Relaxed structures: R-3 CaMgC2O6(10-14) on R-3m Ba2PCl(01-12)

1 cell of CaMgC2O6(10-14) on 1 of Ba2PCl(01-12), with [1-210] along [2-1-10]; the film is strained by +3.5% and −3.2% in the plane and +0.4% along its normal. The learned potential PET-MAD placed the film on the substrate, for up to three pairs of terminations. DFT then relaxed up to 6 Å on each side of the interface, with the rest of the substrate held and the rest of the film rigid, and the same atoms of each slab alone.

The interface (12 Ba, 14 C, 7 Ca, 6 Cl, 7 Mg, 42 O and 6 P atoms), relaxed in r2SCAN+rVV10:
94
Lattice="4.6446 0 0 0 7.9108 0 0 0 56" pbc="T T F"
Ba 0.003 2.536 6.504
P 2.322 1.326 7.939
Cl 4.643 5.076 8.199
Ba 0.004 0.014 9.738
Ba 2.324 3.689 10.056
P 0 2.457 11.802
Cl 2.322 6.412 11.802
Ba 2.322 1.327 13.634
Ba 0 4.951 13.754
P 2.322 3.821 15.586
Cl 0 7.776 15.586
Ba 0 2.69 17.418
Ba 2.322 6.314 17.538
Cl 2.322 1.228 19.37
P 0 5.184 19.37
Ba 2.322 4.053 21.203
Ba 0 7.678 21.322
P 2.327 6.563 23.144
Cl 0.007 2.479 23.194
Ba 0.009 5.27 24.801
Ba 2.348 0.879 25.419
Cl 2.331 3.741 26.299
P 0.032 7.575 27.349
Ba 2.338 5.881 28.318
O 2.284 1.488 30.575
O 1.063 5.543 30.627
Ca 4.393 0.513 30.779
O 0.535 2.744 31.049
C 1.816 2.537 31.098
O 3.122 6.232 31.077
C 1.843 6.307 31.301
Mg 4.221 4.472 31.425
O 2.555 3.402 31.727
O 1.361 7.176 32.094
O 3.634 0.803 33.267
O 0.121 4.728 33.319
O 0.986 1.513 33.94
C 4.347 1.537 34.032
Ca 2.061 3.606 34.047
C 4.276 5.704 34.015
Mg 2.005 7.645 33.975
O 3.003 5.827 34.061
O 0.392 6.482 34.679
O 3.803 2.345 34.884
O 2.517 0.01 35.957
O 1.219 3.905 36.206
C 1.994 0.829 36.8
O 3.262 4.524 36.846
O 0.715 0.909 36.915
Mg 4.311 2.716 36.883
Ca 4.311 6.671 36.884
C 1.984 4.607 36.966
O 2.757 1.532 37.561
O 1.466 5.43 37.805
O 0.195 3.129 38.832
O 3.541 7.025 39.081
C 4.316 3.949 39.675
O 0.94 7.643 39.721
Ca 1.989 1.88 39.759
O 3.037 4.029 39.79
Mg 1.989 5.836 39.758
C 4.307 7.726 39.841
O 0.434 4.651 40.436
O 3.788 0.639 40.68
O 2.517 6.249 41.706
O 1.219 2.234 41.956
C 1.994 7.068 42.549
Mg 4.311 1.045 42.633
O 3.262 2.852 42.596
Ca 4.311 5 42.634
C 1.984 2.935 42.715
O 0.715 7.148 42.665
O 2.757 7.771 43.311
O 1.466 3.758 43.555
O 0.179 1.382 44.611
O 3.598 5.21 44.859
C 4.301 2.217 45.432
Ca 1.943 0.146 45.526
Mg 2.004 4.087 45.531
O 0.98 5.878 45.453
C 4.354 5.985 45.536
O 3.027 2.274 45.567
O 0.4 2.964 46.164
O 3.859 6.925 46.268
O 2.542 4.481 47.468
O 1.353 0.358 47.822
Mg 4.333 7.133 48.228
C 2.045 5.343 48.306
Ca 4.304 3.239 48.355
O 0.757 5.393 48.435
O 3.385 1.01 48.472
C 2.101 1.196 48.475
O 2.8 6.08 48.996
O 1.628 2.215 49.053

The strained slab of R-3 CaMgC2O6(10-14) alone (14 C, 7 Ca, 7 Mg and 42 O atoms), relaxed in r2SCAN+rVV10:
70
Lattice="4.6446 0 0 0 7.9108 0 0 0 32" pbc="T T F"
O 2.385 1.482 6.719
O 1.22 5.527 6.762
C 1.917 2.507 7.296
O 0.632 2.696 7.302
O 3.262 6.223 7.323
Ca 4.367 0.469 7.403
Mg 4.325 4.484 7.532
C 1.973 6.269 7.451
O 2.669 3.344 7.947
O 1.474 7.13 8.289
O 0.164 4.691 9.494
O 3.622 0.74 9.589
O 0.997 1.427 10.188
Ca 2.077 3.555 10.239
C 4.312 5.627 10.23
Mg 2.017 7.524 10.225
C 4.367 1.487 10.322
O 3.039 5.732 10.313
O 0.423 6.406 10.906
O 3.845 2.326 11.142
O 2.56 7.862 12.198
O 1.262 3.847 12.448
C 2.036 0.77 13.041
Mg 4.354 2.658 13.125
O 3.305 4.465 13.088
Ca 4.354 6.613 13.126
O 0.758 0.85 13.156
C 2.027 4.548 13.207
O 2.799 1.473 13.803
O 1.508 5.371 14.047
O 0.237 3.071 15.073
O 3.584 6.966 15.322
C 4.359 3.89 15.916
Ca 2.031 1.822 16.001
O 3.08 3.97 16.031
Mg 2.031 5.777 16
O 0.983 7.585 15.962
C 4.349 7.668 16.082
O 0.477 4.593 16.678
O 3.831 0.58 16.922
O 2.56 6.191 17.948
O 1.262 2.175 18.197
O 3.305 2.794 18.837
C 2.036 7.01 18.791
Mg 4.354 0.986 18.875
Ca 4.354 4.941 18.875
O 0.758 7.09 18.906
C 2.027 2.877 18.957
O 2.799 7.713 19.553
O 1.508 3.7 19.797
O 0.221 1.323 20.853
O 3.641 5.151 21.101
C 4.343 2.159 21.674
O 1.023 5.82 21.694
Ca 1.985 0.087 21.767
O 3.07 2.216 21.809
Mg 2.047 4.029 21.773
C 4.396 5.927 21.777
O 0.442 2.905 22.405
O 3.901 6.866 22.509
O 2.585 4.423 23.71
O 1.396 0.299 24.063
C 2.087 5.284 24.547
Mg 4.376 7.074 24.47
Ca 4.347 3.18 24.596
O 3.427 0.951 24.713
C 2.144 1.137 24.717
O 0.8 5.335 24.677
O 2.842 6.022 25.238
O 1.67 2.157 25.295
